Relaxed structures: Fm-3m K2O(110) on Ia-3 Dy2O3(110)

6 cells of K2O(110) on 2 of Dy2O3(110), with [1-1-1] along [001]; the film is strained by −3.6% and −3.6% in the plane and +3.3% along its normal. The learned potential PET-MAD placed the film on the substrate, for up to three pairs of terminations. DFT then relaxed up to 6 Å on each side of the interface, with the rest of the substrate held and the rest of the film rigid, and the same atoms of each slab alone.

The interface (80 Dy, 108 K and 174 O atoms), relaxed in r2SCAN+rVV10:
362
Lattice="6.1025 8.6302 0 -12.205 8.6302 0 0 0 51.2" pbc="T T F"
O 0.855 4.252 6.546
O -2.197 12.883 6.546
O -8.381 10.965 6.607
O 0.773 10.965 6.607
Dy -7.895 8.844 6.732
Dy 1.259 8.844 6.732
O -2.51 5.915 6.764
O -6.71 6.97 6.804
O 2.444 6.97 6.804
O -5.561 14.545 6.764
Dy 1.538 2.22 6.913
Dy -4.55 6.518 6.942
Dy 4.603 6.518 6.942
Dy -1.514 10.85 6.913
O -0.663 1.954 7.116
Dy -1.242 4.162 7.09
O -3.714 10.584 7.116
Dy -4.293 12.792 7.09
O -9.94 8.647 7.155
O -0.786 8.647 7.155
Dy -7.433 5.336 8.257
Dy 1.72 5.336 8.257
O -5.121 5.219 8.534
O -3.91 7.819 8.495
O 5.244 7.819 8.495
O -8.172 13.849 8.534
Dy -1.712 7.254 8.571
O -6.963 9.442 8.556
O 2.191 9.442 8.556
Dy -7.804 11.621 8.647
Dy 1.349 11.621 8.647
Dy -4.764 15.884 8.571
O 2.08 3.1 8.832
O -2.562 3.377 8.792
O -0.466 5.39 8.792
O -0.971 11.73 8.832
O -5.613 12.008 8.792
O -3.517 14.021 8.792
Dy -1.689 1.255 8.897
Dy -4.74 9.885 8.897
O -9.888 8.53 10.207
O -0.734 8.53 10.207
O -7.102 6.427 10.283
O 2.052 6.427 10.283
Dy -4.781 6.618 10.327
Dy 4.372 6.618 10.327
O -0.462 2.306 10.472
Dy -1.512 4.323 10.547
O -3.514 10.936 10.472
Dy -4.564 12.954 10.547
O -2.577 6.33 10.61
Dy -7.633 8.63 10.559
Dy 1.521 8.63 10.559
O -5.628 14.96 10.61
Dy -10.474 10.652 10.775
Dy -1.32 10.652 10.775
O -8.157 10.84 10.775
O 0.997 10.84 10.775
O -5.364 8.703 10.87
O 3.79 8.703 10.87
O -2.576 3.229 12.247
Dy -10.483 7.412 12.172
Dy -1.329 7.412 12.172
O -5.628 11.86 12.247
O -0.475 5.247 12.336
O -5.106 5.572 12.258
O -3.526 13.878 12.336
O -8.157 14.202 12.258
Dy -1.329 1.357 12.413
Dy -7.431 5.672 12.413
Dy 1.722 5.672 12.413
Dy -4.38 9.987 12.413
O 2.054 3.459 12.489
O -0.997 12.089 12.489
O -8.301 7.831 12.567
O 0.852 7.831 12.567
O -11.353 9.435 12.578
O -2.199 9.435 12.578
Dy -4.774 3.375 12.653
Dy -7.825 12.006 12.653
Dy -1.722 4.454 14.04
O -2.324 6.708 14.05
O -5.25 8.624 13.961
O 3.904 8.624 13.961
Dy -4.774 13.084 14.04
O -5.375 15.338 14.05
O -8.427 10.47 14.193
O 0.727 10.47 14.193
Dy 1.526 2.158 14.281
Dy -4.577 6.473 14.281
Dy 4.577 6.473 14.281
Dy -1.526 10.788 14.281
O -0.727 2.476 14.37
O -3.779 11.106 14.37
O -6.83 6.237 14.512
O 2.324 6.237 14.512
Dy -7.431 8.491 14.522
Dy 1.722 8.491 14.522
O -3.904 4.321 14.601
O -6.955 12.951 14.601
Dy -1.329 0.94 15.909
Dy -4.38 9.57 15.909
O 2.199 3.51 15.984
O -0.852 5.114 15.995
O -0.852 12.14 15.984
O -3.904 13.744 15.995
Dy -1.722 7.273 16.149
O -11.208 9.486 16.073
O -2.054 9.486 16.073
Dy -7.825 11.588 16.149
Dy 1.329 11.588 16.149
Dy -4.774 15.904 16.149
O -8.679 7.698 16.226
O 0.475 7.698 16.226
O -4.048 7.374 16.304
O 5.106 7.374 16.304
O -6.577 9.716 16.315
O 2.576 9.716 16.315
Dy -7.825 5.533 16.39
Dy 1.329 5.533 16.39
O -3.779 4.233 17.698
O -6.83 12.863 17.698
O -0.997 2.112 17.787
Dy 1.329 2.297 17.777
O -4.048 10.743 17.787
Dy -1.722 10.927 17.777
O -6.577 6.612 17.93
O 2.576 6.612 17.93
Dy -1.526 4.315 18.018
Dy -7.628 8.63 18.018
Dy 1.526 8.63 18.018
Dy -4.577 12.945 18.018
O -8.679 10.648 18.107
O 0.475 10.648 18.107
O -2.054 6.518 18.249
O -5.106 15.148 18.249
O 0.727 4.397 18.338
Dy -4.38 6.334 18.259
O -2.324 13.028 18.338
Dy -7.431 14.964 18.259
Dy -7.426 11.736 19.611
Dy -4.374 3.102 19.675
O 0.486 7.528 19.721
O -8.707 7.552 19.739
O -2.07 9.848 19.689
Dy -7.408 5.697 19.824
O -6.592 9.542 19.827
O 2.602 9.568 19.797
O -11.185 9.88 19.774
Dy -1.315 1.369 19.882
Dy 1.73 5.637 19.945
Dy -4.399 9.967 19.881
Dy -1.718 7.7 20.039
O -4.046 7.761 19.965
O 5.112 7.78 19.955
O -5.244 12.132 20.034
O -8.302 13.742 20.045
O -2.185 3.549 20.052
O -5.237 5.14 20.066
Dy -4.812 16.304 20.158
O -2.154 12.882 21.305
O -8.486 10.966 21.417
O 0.895 4.288 21.547
Dy -7.865 8.722 21.547
Dy 1.388 8.757 21.506
O 0.699 10.96 21.485
O -2.332 6.203 21.632
Dy -1.52 10.753 21.705
O -5.404 14.725 21.675
Dy 1.484 2.155 21.831
Dy -4.616 6.466 21.848
Dy 4.532 6.492 21.842
O -6.814 6.803 21.782
O 2.304 6.768 21.888
O -0.721 1.979 21.963
O -3.781 10.52 21.979
Dy -4.376 12.774 22.001
Dy -1.331 4.187 22.054
O -0.808 8.639 22.053
O -10.023 8.608 22.261
Dy -1.299 13.721 23.098
Dy -1.714 7.274 23.331
Dy -7.85 11.556 23.34
O -5.206 5.018 23.393
O 5.301 7.89 23.384
O -8.156 13.694 23.439
O -7.02 9.438 23.541
O 2.203 9.355 23.47
O -2.63 3.362 23.612
Dy 1.798 5.292 23.576
O -3.783 7.822 23.65
O -5.664 12 23.588
O -3.337 14.101 23.641
Dy -4.842 15.712 23.607
Dy 4.32 9.881 23.735
Dy 1.266 11.429 23.702
O -1.147 11.611 23.711
O -0.504 5.597 23.75
Dy -4.891 9.879 23.827
O -10.026 11.59 23.929
K -3.62 5.22 25.34
K -10.736 9.491 25.474
K 1.273 8.401 25.644
K -6.738 13.462 25.629
O -0.935 1.522 25.669
O 1.871 5.927 25.688
K -0.744 4.042 25.761
K -1.585 10.312 25.811
O 0.978 11.037 25.832
K -3.791 12.8 25.761
O -5.069 15.472 25.8
K -6.947 8.053 25.931
O -4.463 10.294 25.879
K 4.523 7.658 25.98
K -0.464 13.122 26.23
K -3.509 8.068 26.422
K 2.478 3.753 26.492
O -5.215 6.428 26.878
K 3.079 10.753 27.323
K -3.425 15.181 27.9
K -6.277 10.555 27.953
K -0.27 6.354 28.158
O -7.822 12.77 28.189
O -2.069 12.769 28.221
O -1.666 4.173 28.326
O -1.658 8.547 28.255
K -0.379 1.752 28.357
K 2.729 6.299 28.361
O -8.023 8.574 28.4
K -0.022 10.691 28.439
K -3.33 10.585 28.46
K -6.344 14.995 28.474
O 4.183 8.352 28.574
K -3.418 6.113 28.66
K -6.662 6.327 28.82
K -9.22 10.646 28.89
K -0.366 4.145 30.634
O 1.168 6.291 30.64
K 2.651 8.572 30.64
K -6.461 12.707 30.626
K -3.414 12.846 30.605
O 1.216 1.985 30.739
K -3.36 3.95 30.678
K -3.374 8.439 30.735
K -0.376 8.427 30.685
K -6.464 8.559 30.719
O -4.912 10.605 30.665
O -4.987 14.922 30.719
K 2.705 4.256 30.816
K -9.526 8.327 30.752
K 5.672 8.466 30.807
O 1.053 10.648 30.827
K -0.409 12.749 30.813
O -4.926 6.274 30.852
K -0.368 1.982 33.04
O -1.912 4.136 33.043
K -6.47 6.297 33.04
K -3.457 6.296 33.041
K -0.368 6.297 33.04
K 2.645 6.296 33.041
O -8.015 8.451 33.043
O -1.912 8.451 33.043
O 4.19 8.451 33.043
K -9.559 10.611 33.041
K -6.47 10.612 33.04
K -3.457 10.611 33.041
K -0.368 10.612 33.04
K 2.645 10.611 33.041
O -8.015 12.767 33.043
O -1.912 12.767 33.043
K -6.47 14.927 33.04
K -3.457 14.927 33.041
O 1.139 1.979 35.355
K -3.419 4.139 35.352
K -0.406 4.139 35.353
K 2.684 4.139 35.352
O -4.963 6.294 35.355
O 1.139 6.294 35.355
K -9.521 8.454 35.352
K -6.508 8.454 35.353
K -3.419 8.454 35.352
K -0.406 8.454 35.353
K 2.684 8.454 35.352
K 5.697 8.454 35.353
O -4.963 10.609 35.355
O 1.139 10.609 35.355
K -6.508 12.769 35.353
K -3.419 12.769 35.352
K -0.406 12.769 35.353
O -4.963 14.924 35.355
K -0.368 1.982 37.664
O -1.912 4.136 37.666
K -6.47 6.297 37.664
K -3.457 6.296 37.665
K -0.368 6.297 37.664
K 2.645 6.296 37.665
O -8.015 8.451 37.666
O -1.912 8.451 37.666
O 4.19 8.451 37.666
K -9.559 10.611 37.665
K -6.47 10.612 37.664
K -3.457 10.611 37.665
K -0.368 10.612 37.664
K 2.645 10.611 37.665
O -8.015 12.767 37.666
O -1.912 12.767 37.666
K -6.47 14.927 37.664
K -3.457 14.927 37.665
O 1.139 1.979 39.978
K -3.419 4.139 39.976
K -0.406 4.139 39.977
K 2.684 4.139 39.976
O -4.963 6.294 39.978
O 1.139 6.294 39.978
K -9.521 8.454 39.976
K -6.508 8.454 39.977
K -3.419 8.454 39.976
K -0.406 8.454 39.977
K 2.684 8.454 39.976
K 5.697 8.454 39.977
O -4.963 10.609 39.978
O 1.139 10.609 39.978
K -6.508 12.769 39.977
K -3.419 12.769 39.976
K -0.406 12.769 39.977
O -4.963 14.924 39.978
K -0.377 1.98 42.258
K -6.479 6.295 42.258
K -3.449 6.295 42.259
K -0.377 6.295 42.258
K 2.654 6.295 42.259
K -9.551 10.61 42.259
K -6.479 10.61 42.258
K -3.449 10.61 42.259
K -0.377 10.61 42.258
K 2.654 10.61 42.259
K -6.479 14.925 42.258
K -3.449 14.925 42.259
O -1.915 4.136 42.389
O -8.017 8.451 42.389
O -1.915 8.451 42.389
O 4.188 8.451 42.389
O -8.017 12.767 42.389
O -1.915 12.767 42.389
O 1.139 1.977 44.381
O -4.963 6.292 44.381
O 1.14 6.292 44.381
O -4.963 10.607 44.381
O 1.139 10.607 44.381
O -4.963 14.922 44.381
K -3.479 4.137 44.66
K -0.331 4.137 44.661
K 2.623 4.137 44.66
K -9.582 8.452 44.66
K -6.433 8.452 44.661
K -3.479 8.452 44.66
K -0.331 8.452 44.661
K 2.623 8.452 44.66
K 5.772 8.452 44.661
K -6.433 12.768 44.661
K -3.479 12.767 44.66
K -0.331 12.768 44.661

The strained slab of Fm-3m K2O(110) alone (108 K and 54 O atoms), relaxed in r2SCAN+rVV10:
162
Lattice="6.1025 8.6302 0 -12.205 8.6302 0 0 0 32" pbc="T T F"
K -3.475 4.142 6.699
K -0.326 4.144 6.704
K 2.628 4.142 6.699
K -9.577 8.457 6.699
K -6.428 8.459 6.704
K -3.475 8.457 6.699
K -0.326 8.459 6.704
K 2.628 8.457 6.699
K 5.777 8.459 6.704
K -6.428 12.774 6.704
K -3.475 12.772 6.699
K -0.326 12.774 6.704
O 1.145 1.984 6.99
O -4.957 6.299 6.99
O 1.145 6.299 6.99
O -4.957 10.614 6.99
O 1.145 10.614 6.99
O -4.957 14.93 6.99
O -1.909 4.142 8.968
O -8.012 8.457 8.968
O -1.909 8.457 8.968
O 4.193 8.457 8.968
O -8.012 12.772 8.968
O -1.909 12.772 8.968
K -0.37 1.986 9.109
K -6.473 6.301 9.109
K -3.443 6.3 9.107
K -0.37 6.301 9.109
K 2.659 6.3 9.107
K -9.546 10.615 9.107
K -6.473 10.617 9.109
K -3.443 10.615 9.107
K -0.37 10.617 9.109
K 2.659 10.615 9.107
K -6.473 14.932 9.109
K -3.443 14.93 9.107
O 1.14 1.986 11.432
K -3.415 4.144 11.374
K -0.404 4.144 11.374
K 2.688 4.144 11.374
O -4.963 6.301 11.432
O 1.14 6.301 11.432
K -9.517 8.459 11.374
K -6.506 8.46 11.374
K -3.415 8.459 11.374
K -0.404 8.46 11.374
K 2.688 8.459 11.374
K 5.699 8.46 11.374
O -4.963 10.616 11.432
O 1.14 10.616 11.432
K -6.506 12.775 11.374
K -3.415 12.774 11.374
K -0.404 12.775 11.374
O -4.963 14.931 11.432
K -0.369 1.988 13.68
O -1.914 4.143 13.683
K -6.472 6.303 13.68
K -3.458 6.303 13.681
K -0.369 6.303 13.68
K 2.644 6.303 13.681
O -8.016 8.458 13.683
O -1.914 8.458 13.683
O 4.189 8.458 13.683
K -9.561 10.618 13.681
K -6.472 10.618 13.68
K -3.458 10.618 13.681
K -0.369 10.618 13.68
K 2.644 10.618 13.681
O -8.016 12.773 13.683
O -1.914 12.773 13.683
K -6.472 14.933 13.68
K -3.458 14.933 13.681
O 1.137 1.985 15.995
K -3.42 4.146 15.992
K -0.407 4.145 15.993
K 2.682 4.146 15.992
O -4.965 6.3 15.995
O 1.137 6.3 15.995
K -9.523 8.461 15.992
K -6.51 8.46 15.993
K -3.42 8.461 15.992
K -0.407 8.46 15.993
K 2.682 8.461 15.992
K 5.695 8.46 15.993
O -4.965 10.615 15.995
O 1.137 10.615 15.995
K -6.51 12.775 15.993
K -3.42 12.776 15.992
K -0.407 12.775 15.993
O -4.965 14.93 15.995
K -0.369 1.988 18.304
O -1.914 4.143 18.306
K -6.472 6.303 18.304
K -3.458 6.303 18.305
K -0.369 6.303 18.304
K 2.644 6.303 18.305
O -8.016 8.458 18.306
O -1.914 8.458 18.306
O 4.189 8.458 18.306
K -9.561 10.618 18.305
K -6.472 10.618 18.304
K -3.458 10.618 18.305
K -0.369 10.618 18.304
K 2.644 10.618 18.305
O -8.016 12.773 18.306
O -1.914 12.773 18.306
K -6.472 14.933 18.304
K -3.458 14.933 18.305
O 1.137 1.985 20.618
K -3.42 4.146 20.616
K -0.407 4.145 20.617
K 2.682 4.146 20.616
O -4.965 6.3 20.618
O 1.137 6.3 20.618
K -9.523 8.461 20.616
K -6.51 8.46 20.617
K -3.42 8.461 20.616
K -0.407 8.46 20.617
K 2.682 8.461 20.616
K 5.695 8.46 20.617
O -4.965 10.615 20.618
O 1.137 10.615 20.618
K -6.51 12.775 20.617
K -3.42 12.776 20.616
K -0.407 12.775 20.617
O -4.965 14.93 20.618
K -0.379 1.986 22.898
K -6.481 6.302 22.898
K -3.45 6.301 22.899
K -0.379 6.302 22.898
K 2.652 6.301 22.899
K -9.553 10.616 22.899
K -6.481 10.617 22.898
K -3.45 10.616 22.899
K -0.379 10.617 22.898
K 2.652 10.616 22.899
K -6.481 14.932 22.898
K -3.45 14.931 22.899
O -1.916 4.143 23.029
O -8.019 8.458 23.029
O -1.916 8.458 23.029
O 4.186 8.458 23.029
O -8.019 12.773 23.029
O -1.916 12.773 23.029
O 1.138 1.983 25.021
O -4.965 6.298 25.021
O 1.138 6.298 25.021
O -4.965 10.613 25.021
O 1.138 10.613 25.021
O -4.965 14.928 25.021
K -3.481 4.143 25.3
K -0.332 4.144 25.301
K 2.622 4.143 25.3
K -9.583 8.458 25.3
K -6.435 8.459 25.301
K -3.481 8.458 25.3
K -0.332 8.459 25.301
K 2.622 8.458 25.3
K 5.77 8.459 25.301
K -6.435 12.774 25.301
K -3.481 12.773 25.3
K -0.332 12.774 25.301

The interface (80 Dy, 108 K and 174 O atoms), relaxed in r2SCAN+rVV10:
362
Lattice="6.1025 8.6302 0 -12.205 8.6302 0 0 0 51.84" pbc="T T F"
Dy 1.732 5.115 6.839
O -3.74 7.994 6.807
O 5.414 7.994 6.807
O -7.06 9.449 6.796
O 2.094 9.449 6.796
Dy -1.32 13.746 6.839
O -5.233 5.131 6.878
O -8.284 13.761 6.878
O -0.434 5.513 7.004
Dy -7.833 11.553 7.041
Dy 1.32 11.553 7.041
O -3.485 14.143 7.004
O 2.042 3.065 7.128
Dy -1.75 7.255 7.057
O -1.009 11.695 7.128
Dy -4.801 15.885 7.057
O -2.672 3.267 7.192
Dy -4.907 9.812 7.218
Dy 4.247 9.812 7.218
O -5.723 11.897 7.192
Dy -4.766 6.594 8.421
Dy 4.388 6.594 8.421
O -9.911 8.537 8.426
O -0.758 8.537 8.426
O -7.12 6.392 8.552
O 2.034 6.392 8.552
O -0.49 2.267 8.71
Dy -1.495 4.277 8.676
Dy -7.655 8.612 8.742
Dy 1.499 8.612 8.742
O -3.541 10.897 8.71
Dy -4.546 12.907 8.676
O -2.559 6.322 8.829
O -5.611 14.952 8.829
Dy -10.522 10.642 9.028
Dy -1.368 10.642 9.028
O -5.421 8.723 9.077
O 3.733 8.723 9.077
O -8.19 10.804 9.068
O 0.964 10.804 9.068
Dy -1.329 7.393 10.443
Dy -4.38 16.023 10.443
O -2.567 3.245 10.491
O -5.09 5.603 10.468
O -5.618 11.875 10.491
O -8.141 14.234 10.468
O -0.474 5.253 10.574
O -3.526 13.883 10.574
Dy -1.348 1.363 10.654
O 2.048 3.466 10.739
Dy -7.429 5.671 10.67
Dy 1.725 5.671 10.67
Dy -4.399 9.993 10.654
O -1.004 12.096 10.739
O -8.321 7.826 10.813
O 0.833 7.826 10.813
O -11.358 9.418 10.83
O -2.204 9.418 10.83
Dy -4.761 3.39 10.892
Dy -7.813 12.021 10.892
O -5.25 8.624 12.205
O 3.904 8.624 12.205
Dy -1.722 4.454 12.284
O -2.324 6.708 12.293
Dy -4.774 13.084 12.284
O -5.375 15.338 12.293
O -8.427 10.47 12.436
O 0.727 10.47 12.436
Dy 1.526 2.158 12.525
Dy -4.577 6.473 12.525
Dy 4.577 6.473 12.525
Dy -1.526 10.788 12.525
O -0.727 2.476 12.613
O -3.779 11.106 12.613
O -3.904 4.321 12.844
O -6.83 6.237 12.756
O 2.324 6.237 12.756
Dy -7.431 8.491 12.765
Dy 1.722 8.491 12.765
O -6.955 12.951 12.844
Dy -1.329 0.94 14.152
O 2.199 3.51 14.228
O -0.852 5.114 14.238
Dy -4.38 9.57 14.152
O -0.852 12.14 14.228
O -3.904 13.744 14.238
O -11.208 9.486 14.316
O -2.054 9.486 14.316
Dy -1.722 7.273 14.393
Dy -7.825 11.588 14.393
Dy 1.329 11.588 14.393
Dy -4.774 15.904 14.393
O -4.048 7.374 14.548
O 5.106 7.374 14.548
O -8.679 7.698 14.47
O 0.475 7.698 14.47
Dy -7.825 5.533 14.634
Dy 1.329 5.533 14.634
O -6.577 9.716 14.558
O 2.576 9.716 14.558
O -3.779 4.233 15.942
O -6.83 12.863 15.942
O -0.997 2.112 16.03
Dy 1.329 2.297 16.021
O -4.048 10.743 16.03
Dy -1.722 10.927 16.021
O -6.577 6.612 16.173
O 2.576 6.612 16.173
Dy -1.526 4.315 16.262
Dy -7.628 8.63 16.262
Dy 1.526 8.63 16.262
Dy -4.577 12.945 16.262
O -8.679 10.648 16.35
O 0.475 10.648 16.35
Dy -4.38 6.334 16.502
O -2.054 6.518 16.493
Dy -7.431 14.964 16.502
O -5.106 15.148 16.493
O 0.727 4.397 16.581
O -2.324 13.028 16.581
Dy -4.38 3.097 17.889
Dy -7.432 11.727 17.889
O -8.679 7.545 17.965
O 0.475 7.545 17.965
O -11.208 9.887 17.975
O -2.054 9.887 17.975
Dy -1.329 1.357 18.13
Dy -7.431 5.672 18.13
Dy 1.722 5.672 18.13
O -6.577 9.563 18.053
O 2.576 9.563 18.053
Dy -4.38 9.987 18.13
O -4.048 7.774 18.207
O 5.106 7.774 18.207
O -2.199 3.516 18.285
O -5.25 5.12 18.295
O -5.25 12.146 18.285
O -8.301 13.75 18.295
Dy -10.876 7.691 18.371
Dy -1.722 7.691 18.371
O 0.835 4.325 19.682
O -2.239 12.962 19.688
Dy -7.818 8.787 19.802
Dy 1.346 8.786 19.783
O -8.413 11.021 19.777
O 0.734 11.025 19.752
O -2.318 6.159 19.905
Dy -1.522 10.822 19.926
O -5.359 14.77 19.925
Dy -7.612 15.087 19.95
Dy 1.525 2.159 19.954
Dy -4.582 6.467 19.975
O -6.832 6.797 20.09
O 2.339 6.802 20.071
O -0.731 1.926 20.224
Dy -1.33 4.158 20.245
O -10.021 8.634 20.321
O -0.869 8.646 20.328
O -3.77 10.533 20.265
Dy -4.389 12.781 20.285
Dy 1.76 5.297 21.622
O 5.223 7.844 21.648
O -5.134 5.164 21.71
Dy -7.438 5.303 21.656
O 2.161 9.455 21.734
O -8.161 13.786 21.702
Dy -1.691 7.304 21.831
O -3.871 7.772 21.755
O -6.9 9.464 21.761
Dy -7.807 11.574 21.919
Dy 1.385 11.587 21.873
O -0.965 11.693 21.915
Dy -4.78 15.88 21.922
O 2.058 3.057 21.954
O -2.531 3.388 21.996
O -0.456 5.47 22.047
O -5.611 11.978 22.06
O -3.54 14.025 22.116
Dy -4.728 9.839 22.249
Dy 4.347 9.866 22.168
Dy 4.336 6.739 23.284
O -9.838 8.58 23.338
Dy -4.791 6.6 23.385
O -0.87 8.549 23.437
O -7.041 6.413 23.535
O 2.096 6.434 23.485
O -0.405 2.267 23.562
Dy -1.239 4.334 23.729
Dy -10.464 10.557 23.695
Dy -1.256 10.607 23.66
O -3.398 11.036 23.695
Dy -4.657 12.947 23.784
O -5.83 14.832 23.765
Dy -7.54 8.582 23.903
Dy 1.514 8.599 23.965
O 3.736 8.701 24.046
O 0.885 10.875 23.955
O -8.315 10.975 24.025
O -5.256 8.66 24.108
O -2.944 5.752 24.177
K -4.027 15.762 25.546
K -3.671 3.406 25.584
O -0.337 4.438 25.674
K -1.181 7.023 25.716
O -4.964 12.731 25.935
K -1.188 1.404 26.01
K 1.842 5.782 25.979
O 0.994 8.333 26.046
O -7.824 8.498 25.996
K -3.977 10.209 26.009
K -7.487 5.805 26.224
K -6.966 11.043 26.168
K -6.723 14.967 26.502
K -4.059 6.444 26.662
K -9.693 10.171 26.735
K -0.042 10.638 26.833
O -5.459 4.469 26.911
O -11.586 8.562 26.927
K -0.99 4.158 28.196
K 2.409 8.422 28.196
K -3.768 12.761 28.3
O -2.273 10.453 28.424
K -7.107 8.339 28.472
O 3.765 6.141 28.621
O -2.412 2.007 28.746
O -2.449 6.374 28.73
K -0.683 8.241 28.698
K 2.175 4.099 28.872
K -10.032 8.232 28.947
O -8.404 10.681 28.858
K -6.836 12.727 28.876
K -3.904 4.112 28.961
O -8.465 6.181 28.976
K -3.834 8.51 29.014
K 5.242 8.507 28.957
K -0.84 12.765 28.977
K -0.854 2.079 31.024
K -0.873 6.166 31.037
K 2.239 6.355 31.009
O 0.615 8.381 31.032
K 2.236 10.457 31.035
O 0.758 4.136 31.066
K -6.935 6.324 31.125
O -5.323 8.453 31.109
K -9.968 10.548 31.122
K -6.959 10.499 31.096
K -0.85 10.515 31.076
K -3.857 10.706 31.081
O -5.449 12.705 31.095
K -3.878 14.79 31.139
K -6.968 14.885 31.115
O -5.42 4.054 31.19
K -3.876 6.234 31.151
O -11.542 8.408 31.177
O -2.361 1.934 33.409
K -3.906 4.094 33.407
K -0.816 4.095 33.407
K 2.197 4.094 33.407
O -8.463 6.249 33.409
O -2.361 6.249 33.409
O 3.741 6.249 33.409
K -10.008 8.409 33.407
K -6.919 8.41 33.407
K -3.906 8.409 33.407
K -0.816 8.41 33.407
K 2.197 8.409 33.407
K 5.286 8.41 33.407
O -8.463 10.564 33.409
O -2.361 10.564 33.409
K -6.919 12.725 33.407
K -3.906 12.725 33.407
K -0.816 12.725 33.407
K -0.855 1.937 35.719
O -5.412 4.092 35.721
O 0.69 4.092 35.721
K -6.957 6.252 35.719
K -3.868 6.252 35.718
K -0.854 6.252 35.719
K 2.235 6.252 35.718
O -11.515 8.407 35.721
O -5.412 8.407 35.721
O 0.69 8.407 35.721
K -9.97 10.567 35.718
K -6.957 10.567 35.719
K -3.868 10.567 35.718
K -0.855 10.567 35.719
K 2.235 10.567 35.718
O -5.412 12.722 35.721
K -6.957 14.882 35.719
K -3.868 14.882 35.718
O -2.361 1.934 38.033
K -3.906 4.094 38.031
K -0.816 4.095 38.03
K 2.197 4.094 38.031
O -8.463 6.249 38.033
O -2.361 6.249 38.033
O 3.741 6.249 38.033
K -10.008 8.409 38.031
K -6.919 8.41 38.03
K -3.906 8.409 38.031
K -0.816 8.41 38.03
K 2.197 8.409 38.031
K 5.286 8.41 38.03
O -8.463 10.564 38.033
O -2.361 10.564 38.033
K -6.919 12.725 38.03
K -3.906 12.725 38.031
K -0.816 12.725 38.03
K -0.855 1.937 40.343
O -5.412 4.092 40.345
O 0.69 4.092 40.345
K -6.957 6.252 40.343
K -3.868 6.252 40.342
K -0.854 6.252 40.343
K 2.235 6.252 40.342
O -11.515 8.407 40.345
O -5.412 8.407 40.345
O 0.69 8.407 40.345
K -9.97 10.567 40.342
K -6.957 10.567 40.343
K -3.868 10.567 40.342
K -0.855 10.567 40.343
K 2.235 10.567 40.342
O -5.412 12.722 40.345
K -6.957 14.882 40.343
K -3.868 14.882 40.342
K -3.897 4.092 42.625
K -0.826 4.093 42.624
K 2.205 4.092 42.625
K -10 8.408 42.625
K -6.928 8.408 42.624
K -3.897 8.408 42.625
K -0.826 8.408 42.624
K 2.205 8.408 42.625
K 5.277 8.408 42.624
K -6.928 12.723 42.624
K -3.897 12.723 42.625
K -0.826 12.723 42.624
O -2.364 1.934 42.755
O -8.466 6.249 42.755
O -2.364 6.249 42.755
O 3.739 6.249 42.755
O -8.466 10.564 42.755
O -2.363 10.564 42.755
O -5.412 4.09 44.748
O 0.691 4.09 44.748
O -11.514 8.405 44.748
O -5.412 8.405 44.748
O 0.691 8.405 44.748
O -5.412 12.72 44.748
K -0.779 1.935 45.028
K -3.928 6.25 45.026
K 2.174 6.25 45.026
K -6.882 6.25 45.028
K -0.779 6.25 45.028
K -10.03 10.565 45.026
K -6.882 10.565 45.028
K -3.928 10.565 45.026
K -0.779 10.565 45.028
K 2.174 10.565 45.026
K -6.882 14.88 45.028
K -3.928 14.88 45.026
